Relaxed structures: I4/mmm Ba4As2O(110) on P21/c CaTiSiO5(100)

2 cells of Ba4As2O(110) on 2 of CaTiSiO5(100), with [1-10] along [001]; the film is strained by +0.9% and −3.5% in the plane and +1.3% along its normal. The learned potential PET-MAD placed the film on the substrate, for up to three pairs of terminations. DFT then relaxed up to 6 Å on each side of the interface, with the rest of the substrate held and the rest of the film rigid, and the same atoms of each slab alone.

The interface (28 As, 56 Ba, 32 Ca, 174 O, 32 Si and 32 Ti atoms), relaxed in r2SCAN+rVV10:
354
Lattice="7.0119 0 0 0 17.4034 0 0 0 64" pbc="T T F"
O 5.903 5.908 6.811
O 2.403 7.143 6.808
O 5.903 14.609 6.811
O 2.403 15.845 6.808
O 4.569 0.252 7.251
O 1.061 4.1 7.251
O 4.569 8.953 7.251
O 1.061 12.802 7.251
O 6.87 1.618 7.355
O 3.364 2.733 7.355
O 6.87 10.32 7.355
O 3.364 11.435 7.355
Ca 3.505 5.179 7.526
Ca 7.008 7.874 7.527
Ca 3.505 13.881 7.526
Ca 7.008 16.576 7.527
Si 6.732 4.934 7.761
Si 3.228 8.118 7.76
Si 6.732 13.636 7.761
Si 3.228 16.82 7.76
Ti 5.02 1.986 7.868
Ti 1.514 2.365 7.867
Ti 5.02 10.688 7.868
Ti 1.514 11.066 7.867
O 2.146 0.518 8.36
O 5.651 3.833 8.364
O 2.146 9.22 8.36
O 5.651 12.535 8.364
O 0.361 5.928 8.918
O 3.869 7.129 8.921
O 0.361 14.629 8.918
O 3.869 15.831 8.921
O 4.829 1.597 9.662
O 1.324 2.753 9.662
O 4.829 10.298 9.662
O 1.324 11.455 9.662
O 3.18 4.66 10.086
O 6.685 8.393 10.085
O 3.18 13.362 10.086
O 6.685 17.095 10.085
Ti 0.22 6.543 10.708
Ti 3.726 6.509 10.709
Ti 0.22 15.245 10.708
Ti 3.726 15.211 10.709
Si 5.491 0.556 10.775
Ca 1.98 0.671 10.762
Ca 5.484 3.678 10.761
Si 1.985 3.796 10.775
O 5.454 5.911 10.791
O 1.948 7.141 10.789
Si 5.491 9.257 10.775
Ca 1.98 9.372 10.762
Ca 5.484 12.38 10.761
Si 1.985 12.497 10.775
O 5.454 14.613 10.791
O 1.948 15.842 10.789
O 0.764 4.678 11.372
O 4.27 8.374 11.375
O 0.764 13.38 11.372
O 4.27 17.076 11.375
O 6.109 1.603 11.855
O 2.603 2.748 11.855
O 6.109 10.305 11.855
O 2.603 11.45 11.855
O 3.489 5.954 12.631
O 6.995 7.099 12.631
O 3.489 14.655 12.631
O 6.995 15.801 12.631
O 1.835 0.334 13.121
O 5.341 4.017 13.121
O 1.835 9.036 13.121
O 5.341 12.719 13.121
O 4.139 1.556 13.747
Ti 2.381 2.18 13.744
Ti 5.887 2.171 13.744
O 0.633 2.795 13.747
Si 4.143 4.946 13.739
Ca 0.621 5.055 13.744
Ca 4.127 7.998 13.744
Si 0.637 8.107 13.739
O 4.139 10.258 13.747
Ti 2.381 10.882 13.744
Ti 5.887 10.872 13.744
O 0.633 11.496 13.747
Si 4.143 13.647 13.739
Ca 0.621 13.756 13.744
Ca 4.127 16.7 13.744
Si 0.637 16.809 13.739
O 6.449 0.331 14.36
O 2.943 4.02 14.36
O 6.449 9.032 14.36
O 2.943 12.722 14.36
O 4.803 5.953 14.845
O 1.297 7.1 14.845
O 4.803 14.655 14.845
O 1.297 15.801 14.845
O 2.174 1.602 15.636
O 5.68 2.749 15.636
O 2.174 10.304 15.636
O 5.68 11.45 15.636
O 0.528 4.681 16.121
O 4.035 8.371 16.121
O 0.528 13.383 16.121
O 4.035 17.073 16.121
Si 2.835 0.595 16.741
Ca 6.356 0.704 16.737
Ca 2.85 3.647 16.737
Si 6.34 3.756 16.741
O 2.838 5.907 16.734
Ti 1.09 6.522 16.737
Ti 4.596 6.531 16.737
O 6.344 7.146 16.734
Si 2.835 9.296 16.741
Ca 6.356 9.405 16.737
Ca 2.85 12.349 16.737
Si 6.34 12.458 16.741
O 2.838 14.609 16.734
Ti 1.09 15.223 16.737
Ti 4.596 15.233 16.737
O 6.344 15.847 16.734
O 5.142 4.685 17.36
O 1.636 8.368 17.36
O 5.142 13.386 17.36
O 1.636 17.07 17.36
O 3.488 1.603 17.849
O 6.994 2.748 17.849
O 3.488 10.305 17.849
O 6.994 11.45 17.849
O 0.868 5.954 18.625
O 4.374 7.099 18.625
O 0.868 14.655 18.625
O 4.374 15.801 18.625
O 6.226 0.334 19.115
O 2.72 4.017 19.115
O 6.226 9.036 19.115
O 2.72 12.719 19.115
O 1.519 1.556 19.741
Ti 3.267 2.171 19.738
Ti 6.772 2.18 19.738
O 5.025 2.795 19.741
Si 1.522 4.946 19.733
Ca 5.012 5.055 19.738
Ca 1.506 7.998 19.738
Si 5.028 8.107 19.733
O 1.519 10.258 19.741
Ti 3.267 10.872 19.738
Ti 6.772 10.882 19.738
O 5.025 11.496 19.741
Si 1.522 13.647 19.733
Ca 5.012 13.756 19.738
Ca 1.506 16.7 19.738
Si 5.028 16.809 19.733
O 3.828 0.331 20.354
O 0.322 4.02 20.354
O 3.828 9.032 20.354
O 0.322 12.722 20.354
O 2.182 5.953 20.839
O 5.688 7.1 20.839
O 2.182 14.655 20.839
O 5.688 15.801 20.839
O 6.566 1.602 21.63
O 3.06 2.749 21.63
O 6.566 10.304 21.63
O 3.06 11.45 21.63
O 4.92 4.681 22.116
O 1.414 8.371 22.116
O 4.92 13.383 22.116
O 1.414 17.073 22.116
Si 0.214 0.595 22.736
Ca 3.736 0.704 22.731
Ca 0.23 3.647 22.731
Si 3.72 3.756 22.736
O 0.217 5.907 22.728
Ti 1.975 6.531 22.731
Ti 5.481 6.522 22.731
O 3.723 7.146 22.728
Si 0.214 9.296 22.736
Ca 3.736 9.405 22.731
Ca 0.23 12.349 22.731
Si 3.72 12.458 22.736
O 0.217 14.609 22.728
Ti 1.975 15.233 22.731
Ti 5.481 15.223 22.731
O 3.723 15.847 22.728
O 2.521 4.685 23.354
O 6.027 8.368 23.354
O 2.521 13.386 23.354
O 6.027 17.07 23.354
O 0.868 1.603 23.844
O 4.374 2.748 23.844
O 0.868 10.305 23.844
O 4.374 11.45 23.844
O 5.256 5.977 24.645
O 1.75 7.077 24.645
O 5.239 14.672 24.647
O 1.733 15.786 24.646
O 3.596 0.303 25.136
O 0.107 4.044 25.128
O 3.611 9.012 25.128
O 0.09 12.752 25.136
O 5.924 1.561 25.699
Ti 4.155 2.171 25.734
O 2.414 2.794 25.71
Si 5.9 4.943 25.717
Ca 2.398 5.024 25.727
Ca 5.901 8.032 25.727
Si 2.392 8.113 25.717
O 5.92 10.261 25.71
Ti 0.649 10.885 25.733
O 2.417 11.494 25.7
Si 5.875 13.643 25.731
Ca 2.39 13.722 25.724
Ca 5.894 16.737 25.726
Si 2.368 16.816 25.731
Ti 0.652 2.176 25.759
Ti 4.158 10.877 25.758
O 1.185 0.303 26.415
O 4.708 4.052 26.382
O 1.201 9.004 26.383
O 4.691 12.752 26.414
O 6.537 5.978 26.849
O 3.032 7.081 26.85
O 6.496 14.695 26.859
O 2.991 15.765 26.856
O 4.014 1.617 27.558
O 0.485 2.746 27.599
O 3.992 10.309 27.6
O 0.504 11.44 27.557
O 2.294 4.764 28.191
O 5.801 8.294 28.193
O 2.226 13.451 28.236
O 5.734 17.012 28.247
Ca 4.585 3.636 28.722
Ti 6.387 6.388 28.669
Ti 2.881 6.672 28.669
Ca 1.073 9.424 28.726
Ti 6.297 15.083 28.677
Ti 2.79 15.379 28.674
Si 4.543 0.638 28.767
Ca 0.94 0.729 28.85
Si 1.137 3.725 28.768
Si 4.646 9.335 28.773
Ca 4.443 12.329 28.837
Si 1.039 12.421 28.761
O 6.83 4.606 29.241
O 4.573 5.993 29.158
O 1.068 7.066 29.162
O 3.326 8.455 29.246
O 6.713 13.273 29.225
O 4.481 14.719 29.175
O 0.977 15.738 29.182
O 3.206 17.186 29.221
O 1.821 2.695 29.788
O 5.334 10.37 29.786
O 5.105 1.656 29.87
O 1.61 11.407 29.863
Ba 3.359 2.076 31.941
Ba 6.86 11.063 31.931
O 1.832 10.688 33.536
O 5.343 1.954 33.58
Ba 2.122 8.073 33.616
Ba 5.643 5.296 33.832
As 5.714 8.455 33.822
Ba 5.615 16.753 33.763
As 2.136 17.127 33.842
As 2.259 4.753 33.874
As 5.689 13.451 33.904
Ba 2.124 13.976 33.891
Ba 0.433 2.255 35.033
Ba 3.929 10.921 35.038
Ba 3.925 2.315 35.582
Ba 0.419 10.956 35.573
O 1.953 2.005 37.189
Ba 1.984 5.409 37.208
O 5.459 10.711 37.188
Ba 5.487 14.08 37.236
As 5.592 4.674 37.285
Ba 5.477 8.023 37.263
As 2.044 8.618 37.337
As 2.067 13.368 37.288
Ba 1.971 16.735 37.271
As 5.537 17.311 37.337
Ba 0.253 2.312 39.044
Ba 3.758 2.312 39.044
Ba 0.252 11.014 39.044
Ba 3.758 11.014 39.044
O 5.511 2.313 40.883
As 2 4.693 40.883
Ba 5.509 5.388 40.883
Ba 2.007 7.937 40.883
As 5.516 8.633 40.883
O 2.005 11.015 40.883
As 5.506 13.394 40.883
Ba 2.003 14.09 40.883
Ba 5.513 16.639 40.883
As 2.01 17.335 40.883
Ba 0.252 2.312 42.723
Ba 3.758 2.312 42.723
Ba 0.253 11.014 42.723
Ba 3.758 11.014 42.723
O 2.005 2.313 44.562
As 5.506 4.693 44.562
Ba 2.003 5.388 44.562
Ba 5.513 7.937 44.562
As 2.01 8.633 44.563
O 5.511 11.015 44.562
As 2 13.394 44.562
Ba 5.509 14.09 44.562
Ba 2.007 16.639 44.562
As 5.516 17.335 44.563
Ba 0.253 2.312 46.402
Ba 3.758 2.312 46.402
Ba 0.252 11.014 46.402
Ba 3.758 11.014 46.402
O 5.511 2.313 48.241
As 2 4.693 48.241
Ba 5.509 5.388 48.241
Ba 2.007 7.937 48.241
As 5.516 8.633 48.242
O 2.005 11.015 48.241
As 5.506 13.394 48.241
Ba 2.003 14.09 48.241
Ba 5.513 16.639 48.241
As 2.01 17.335 48.242
Ba 0.252 2.312 50.081
Ba 3.758 2.312 50.081
Ba 0.253 11.014 50.081
Ba 3.758 11.014 50.081
Ba 5.484 8.012 51.833
As 2.04 8.614 51.82
Ba 1.978 16.714 51.833
As 5.546 17.315 51.82
As 5.581 4.672 51.879
Ba 1.991 5.39 51.87
As 2.075 13.374 51.879
Ba 5.497 14.092 51.87
O 1.955 2.062 51.966
O 5.461 10.764 51.966
Ba 3.937 2.287 53.518
Ba 0.431 10.988 53.518
Ba 0.373 2.263 54.033
Ba 3.879 10.965 54.033
As 2.199 4.67 55.288
Ba 5.637 5.372 55.274
As 5.621 8.504 55.283
As 5.705 13.372 55.288
Ba 2.131 14.073 55.274
As 2.115 17.205 55.283
Ba 2.118 8.005 55.358
Ba 5.624 16.706 55.358
O 5.236 1.908 55.692
O 1.73 10.609 55.692
Ba 3.313 2.166 57.09
Ba 6.819 10.868 57.09

The strained slab of I4/mmm Ba4As2O(110) alone (28 As, 56 Ba and 14 O atoms), relaxed in r2SCAN+rVV10:
98
Lattice="7.0119 0 0 0 17.4034 0 0 0 38.4" pbc="T T F"
Ba 3.346 2.21 6.668
Ba 6.851 10.912 6.668
O 5.256 1.992 8.072
O 1.749 10.694 8.073
As 5.651 8.52 8.446
As 2.145 17.222 8.446
As 2.213 4.719 8.454
Ba 2.088 8.032 8.477
As 5.717 13.422 8.454
Ba 5.598 16.734 8.477
Ba 5.615 5.375 8.551
Ba 2.113 14.077 8.551
Ba 0.387 2.282 9.684
Ba 3.892 10.98 9.684
Ba 3.936 2.326 10.242
Ba 0.429 11.033 10.242
O 1.954 2.106 11.785
O 5.461 10.807 11.785
As 5.588 4.714 11.896
Ba 1.984 5.389 11.902
Ba 5.481 8.066 11.933
As 2.045 8.629 11.934
As 2.082 13.417 11.897
Ba 5.488 14.091 11.903
Ba 1.973 16.767 11.934
As 5.551 17.33 11.936
Ba 0.26 2.34 13.682
Ba 3.766 2.34 13.682
Ba 0.26 11.042 13.682
Ba 3.766 11.042 13.682
O 5.519 2.341 15.521
As 2.008 4.721 15.52
Ba 5.517 5.416 15.521
Ba 2.014 7.965 15.521
As 5.523 8.662 15.521
O 2.013 11.043 15.521
As 5.514 13.422 15.52
Ba 2.011 14.118 15.521
Ba 5.52 16.667 15.521
As 2.017 17.363 15.521
Ba 0.26 2.34 17.361
Ba 3.766 2.34 17.361
Ba 0.26 11.042 17.361
Ba 3.766 11.042 17.361
O 2.013 2.341 19.2
As 5.514 4.721 19.2
Ba 2.011 5.416 19.2
Ba 5.52 7.965 19.2
As 2.017 8.662 19.2
O 5.519 11.043 19.2
As 2.008 13.422 19.2
Ba 5.517 14.118 19.2
Ba 2.014 16.667 19.2
As 5.523 17.363 19.2
Ba 0.26 2.34 21.04
Ba 3.766 2.34 21.04
Ba 0.26 11.042 21.04
Ba 3.766 11.042 21.04
O 5.519 2.341 22.879
As 2.008 4.721 22.879
Ba 5.517 5.416 22.879
Ba 2.014 7.965 22.879
As 5.523 8.662 22.88
O 2.013 11.043 22.879
As 5.514 13.422 22.879
Ba 2.011 14.118 22.879
Ba 5.52 16.667 22.879
As 2.017 17.363 22.88
Ba 0.26 2.34 24.719
Ba 3.766 2.34 24.719
Ba 0.26 11.042 24.719
Ba 3.766 11.042 24.719
As 5.589 4.7 26.517
Ba 1.999 5.418 26.508
Ba 5.492 8.04 26.471
As 2.048 8.642 26.458
As 2.083 13.402 26.517
Ba 5.505 14.12 26.508
Ba 1.985 16.742 26.471
As 5.554 17.343 26.458
O 1.963 2.09 26.604
O 5.469 10.792 26.604
Ba 3.945 2.315 28.156
Ba 0.438 11.016 28.156
Ba 0.381 2.291 28.671
Ba 3.887 10.993 28.671
As 2.207 4.698 29.926
Ba 5.645 5.4 29.912
As 5.629 8.532 29.921
As 5.713 13.4 29.926
Ba 2.139 14.101 29.912
As 2.123 17.233 29.921
Ba 2.126 8.033 29.996
Ba 5.632 16.734 29.996
O 5.244 1.936 30.33
O 1.738 10.637 30.33
Ba 3.321 2.194 31.727
Ba 6.827 10.896 31.727

The interface (28 As, 56 Ba, 32 Ca, 174 O, 32 Si and 32 Ti atoms), relaxed in r2SCAN+rVV10:
354
Lattice="7.0119 0 0 0 17.4034 0 0 0 64" pbc="T T F"
O 0.198 1.559 6.81
O 3.708 2.79 6.809
O 0.198 10.261 6.81
O 3.708 11.492 6.809
O 5.873 4.604 7.246
O 2.366 8.45 7.248
O 5.873 13.306 7.246
O 2.366 17.151 7.248
O 1.165 5.968 7.349
O 4.672 7.085 7.35
O 1.165 14.67 7.349
O 4.672 15.787 7.35
Ca 4.821 0.829 7.524
Ca 1.313 3.523 7.524
Ca 4.821 9.53 7.524
Ca 1.313 12.224 7.524
Si 1.027 0.584 7.76
Si 4.535 3.767 7.759
Si 1.027 9.286 7.76
Si 4.535 12.469 7.759
Ti 6.33 6.336 7.861
Ti 2.823 6.716 7.861
Ti 6.33 15.038 7.861
Ti 2.823 15.418 7.861
O 3.45 4.867 8.357
O 6.955 8.186 8.361
O 3.45 13.568 8.357
O 6.955 16.888 8.361
O 1.668 1.575 8.918
O 5.175 2.78 8.92
O 1.668 10.277 8.918
O 5.175 11.482 8.92
O 6.137 5.946 9.655
O 2.632 7.106 9.655
O 6.137 14.647 9.655
O 2.632 15.808 9.655
O 4.487 0.313 10.08
O 0.981 4.038 10.079
O 4.487 9.015 10.08
O 0.981 12.74 10.079
Ti 1.521 2.189 10.707
Ti 5.027 2.162 10.708
Ti 1.521 10.891 10.707
Ti 5.027 10.863 10.708
O 6.761 1.561 10.793
O 3.255 2.789 10.791
Si 6.801 4.906 10.767
Ca 3.282 5.022 10.759
Ca 6.786 8.029 10.759
Si 3.295 8.146 10.767
O 6.761 10.263 10.793
O 3.255 11.491 10.791
Si 6.801 13.608 10.767
Ca 3.282 13.723 10.759
Ca 6.786 16.731 10.759
Si 3.295 16.848 10.767
O 2.074 0.327 11.367
O 5.58 4.024 11.369
O 2.074 9.028 11.367
O 5.58 12.726 11.369
O 0.412 5.953 11.844
O 3.918 7.1 11.844
O 0.412 14.655 11.844
O 3.918 15.801 11.844
O 4.795 1.602 12.635
O 1.289 2.749 12.635
O 4.795 10.304 12.635
O 1.289 11.45 12.635
O 3.149 4.681 13.12
O 6.655 8.371 13.12
O 3.149 13.383 13.12
O 6.655 17.073 13.12
Si 5.455 0.595 13.741
Ca 1.965 0.704 13.736
Ca 5.471 3.647 13.736
Si 1.949 3.756 13.741
O 5.459 5.907 13.733
Ti 0.205 6.531 13.736
Ti 3.711 6.522 13.736
O 1.953 7.146 13.733
Si 5.455 9.296 13.741
Ca 1.965 9.405 13.736
Ca 5.471 12.349 13.736
Si 1.949 12.458 13.741
O 5.459 14.609 13.733
Ti 0.205 15.233 13.736
Ti 3.711 15.223 13.736
O 1.953 15.847 13.733
O 0.751 4.685 14.359
O 4.257 8.368 14.359
O 0.751 13.386 14.359
O 4.257 17.07 14.359
O 6.109 1.603 14.849
O 2.603 2.748 14.849
O 6.109 10.305 14.849
O 2.603 11.45 14.849
O 3.489 5.954 15.624
O 6.995 7.099 15.624
O 3.489 14.655 15.624
O 6.995 15.801 15.624
O 1.835 0.334 16.114
O 5.341 4.017 16.114
O 1.835 9.036 16.114
O 5.341 12.719 16.114
O 4.139 1.556 16.74
Ti 2.381 2.18 16.737
Ti 5.887 2.171 16.737
O 0.633 2.795 16.74
Si 4.143 4.946 16.733
Ca 0.621 5.055 16.737
Ca 4.127 7.998 16.737
Si 0.637 8.107 16.733
O 4.139 10.258 16.74
Ti 2.381 10.882 16.737
Ti 5.887 10.872 16.737
O 0.633 11.496 16.74
Si 4.143 13.647 16.733
Ca 0.621 13.756 16.737
Ca 4.127 16.7 16.737
Si 0.637 16.809 16.733
O 6.449 0.331 17.353
O 2.943 4.02 17.353
O 6.449 9.032 17.353
O 2.943 12.722 17.353
O 4.803 5.953 17.838
O 1.297 7.1 17.838
O 4.803 14.655 17.838
O 1.297 15.801 17.838
O 2.174 1.602 18.629
O 5.68 2.749 18.629
O 2.174 10.304 18.629
O 5.68 11.45 18.629
O 0.528 4.681 19.115
O 4.035 8.371 19.115
O 0.528 13.383 19.115
O 4.035 17.073 19.115
Si 2.835 0.595 19.735
Ca 6.356 0.704 19.73
Ca 2.85 3.647 19.73
Si 6.34 3.756 19.735
O 2.838 5.907 19.727
Ti 1.09 6.522 19.73
Ti 4.596 6.531 19.73
O 6.344 7.146 19.727
Si 2.835 9.296 19.735
Ca 6.356 9.405 19.73
Ca 2.85 12.349 19.73
Si 6.34 12.458 19.735
O 2.838 14.609 19.727
Ti 1.09 15.223 19.73
Ti 4.596 15.233 19.73
O 6.344 15.847 19.727
O 5.142 4.685 20.353
O 1.636 8.368 20.353
O 5.142 13.386 20.353
O 1.636 17.07 20.353
O 3.488 1.603 20.843
O 6.994 2.748 20.843
O 3.488 10.305 20.843
O 6.994 11.45 20.843
O 0.868 5.954 21.619
O 4.374 7.099 21.619
O 0.868 14.655 21.619
O 4.374 15.801 21.619
O 6.226 0.334 22.108
O 2.72 4.017 22.108
O 6.226 9.036 22.108
O 2.72 12.719 22.108
O 1.519 1.556 22.734
Ti 3.267 2.171 22.731
Ti 6.772 2.18 22.731
O 5.025 2.795 22.734
Si 1.522 4.946 22.727
Ca 5.012 5.055 22.732
Ca 1.506 7.998 22.732
Si 5.028 8.107 22.727
O 1.519 10.258 22.734
Ti 3.267 10.872 22.731
Ti 6.772 10.882 22.731
O 5.025 11.496 22.734
Si 1.522 13.647 22.727
Ca 5.012 13.756 22.732
Ca 1.506 16.7 22.732
Si 5.028 16.809 22.727
O 3.828 0.331 23.347
O 0.322 4.02 23.347
O 3.828 9.032 23.347
O 0.322 12.722 23.347
O 2.182 5.953 23.832
O 5.688 7.1 23.832
O 2.182 14.655 23.832
O 5.688 15.801 23.832
O 6.542 1.619 24.652
O 3.037 2.732 24.652
O 6.561 10.328 24.65
O 3.055 11.427 24.651
O 4.908 4.651 25.135
O 1.417 8.394 25.127
O 4.923 13.362 25.126
O 1.401 17.103 25.134
Si 0.174 0.591 25.731
Ca 3.71 0.668 25.715
Ca 0.203 3.684 25.715
Si 3.68 3.761 25.731
O 0.227 5.911 25.694
Ti 5.473 6.518 25.727
O 3.729 7.145 25.703
Si 0.199 9.293 25.718
Ca 3.718 9.374 25.722
Ca 0.211 12.382 25.721
Si 3.704 12.463 25.718
O 0.223 14.611 25.705
Ti 1.966 15.238 25.728
O 3.733 15.845 25.695
Ti 1.97 6.529 25.753
Ti 5.475 15.224 25.754
O 2.499 4.655 26.415
O 6.022 8.399 26.383
O 2.515 13.357 26.383
O 6.006 17.099 26.415
O 0.84 10.326 26.85
O 0.8 1.643 26.856
O 4.303 2.709 26.858
O 4.346 11.435 26.853
O 5.325 5.964 27.555
O 1.802 7.096 27.598
O 5.303 14.654 27.601
O 1.819 15.793 27.555
O 3.543 0.394 28.249
O 0.037 3.959 28.248
O 3.609 9.115 28.194
O 0.103 12.64 28.195
Ti 0.601 2.032 28.671
Ti 4.105 2.321 28.674
Ca 5.888 7.984 28.724
Ti 0.69 10.733 28.669
Ti 4.197 11.023 28.671
Ca 2.387 13.773 28.722
Si 5.856 4.987 28.764
Ca 2.258 5.08 28.839
Si 2.453 8.072 28.769
Si 5.96 13.681 28.775
Ca 5.767 16.676 28.833
Si 2.35 16.77 28.765
O 1.013 0.224 29.22
O 5.798 1.668 29.173
O 2.291 2.685 29.181
O 4.52 4.129 29.22
O 1.133 8.953 29.241
O 5.888 10.339 29.158
O 2.382 11.416 29.162
O 4.646 12.799 29.262
O 3.137 7.043 29.79
O 6.65 14.716 29.787
O 6.412 6.005 29.87
O 2.906 15.752 29.871
Ba 1.161 15.356 31.95
Ba 4.669 6.38 31.954
O 6.65 6.233 33.597
Ba 3.423 12.355 33.642
O 3.139 14.966 33.56
Ba 6.925 3.633 33.777
As 7.009 12.747 33.819
As 7.006 0.333 33.938
Ba 3.436 0.866 33.917
As 3.448 4.015 33.858
As 3.569 9.036 33.911
Ba 6.947 9.588 33.861
Ba 1.741 6.539 35.059
Ba 5.237 15.206 35.061
Ba 5.235 6.591 35.606
Ba 1.728 15.242 35.598
O 3.263 6.287 37.216
Ba 3.295 9.691 37.239
O 6.769 14.992 37.214
As 3.377 0.25 37.318
Ba 6.796 0.962 37.263
Ba 3.279 3.615 37.3
As 6.9 8.958 37.317
Ba 6.785 12.308 37.292
As 6.848 4.192 37.37
As 3.35 12.902 37.37
Ba 1.562 6.597 39.071
Ba 5.068 6.597 39.07
Ba 1.562 15.299 39.07
Ba 5.068 15.298 39.071
As 6.816 0.276 40.909
Ba 3.313 0.971 40.91
Ba 6.822 3.52 40.91
As 3.319 4.217 40.91
O 6.82 6.598 40.91
As 3.309 8.977 40.909
Ba 6.819 9.673 40.91
Ba 3.316 12.222 40.91
As 6.825 12.918 40.91
O 3.314 15.3 40.91
Ba 1.562 6.597 42.749
Ba 5.068 6.597 42.75
Ba 1.562 15.298 42.75
Ba 5.068 15.299 42.749
As 3.309 0.276 44.588
Ba 6.819 0.971 44.589
Ba 3.316 3.52 44.589
As 6.825 4.217 44.589
O 3.314 6.598 44.589
As 6.816 8.977 44.588
Ba 3.313 9.673 44.589
Ba 6.822 12.222 44.589
As 3.319 12.918 44.589
O 6.82 15.3 44.589
Ba 1.562 6.597 46.429
Ba 5.068 6.597 46.428
Ba 1.562 15.299 46.428
Ba 5.068 15.298 46.429
As 6.816 0.276 48.267
Ba 3.313 0.971 48.268
Ba 6.822 3.52 48.268
As 3.319 4.217 48.268
O 6.82 6.598 48.268
As 3.309 8.977 48.267
Ba 6.819 9.673 48.268
Ba 3.316 12.222 48.268
As 6.825 12.918 48.268
O 3.314 15.3 48.268
Ba 1.562 6.597 50.108
Ba 5.068 6.597 50.108
Ba 1.562 15.298 50.108
Ba 5.068 15.299 50.108
As 6.856 4.197 51.846
As 3.35 12.898 51.846
As 3.385 0.255 51.905
Ba 6.806 0.973 51.897
Ba 3.287 3.595 51.86
As 6.891 8.957 51.905
Ba 3.3 9.675 51.897
Ba 6.793 12.297 51.86
O 3.264 6.347 51.993
O 6.77 15.048 51.993
Ba 5.246 6.571 53.544
Ba 1.74 15.273 53.544
Ba 1.682 6.548 54.059
Ba 5.188 15.249 54.059
As 0.003 0.253 55.315
Ba 3.44 0.955 55.3
As 3.424 4.087 55.309
As 3.509 8.955 55.315
Ba 6.946 9.656 55.3
As 6.93 12.788 55.309
Ba 6.933 3.588 55.385
Ba 3.427 12.289 55.385
O 6.546 6.192 55.719
O 3.04 14.894 55.719
Ba 4.623 6.451 57.116
Ba 1.117 15.152 57.116
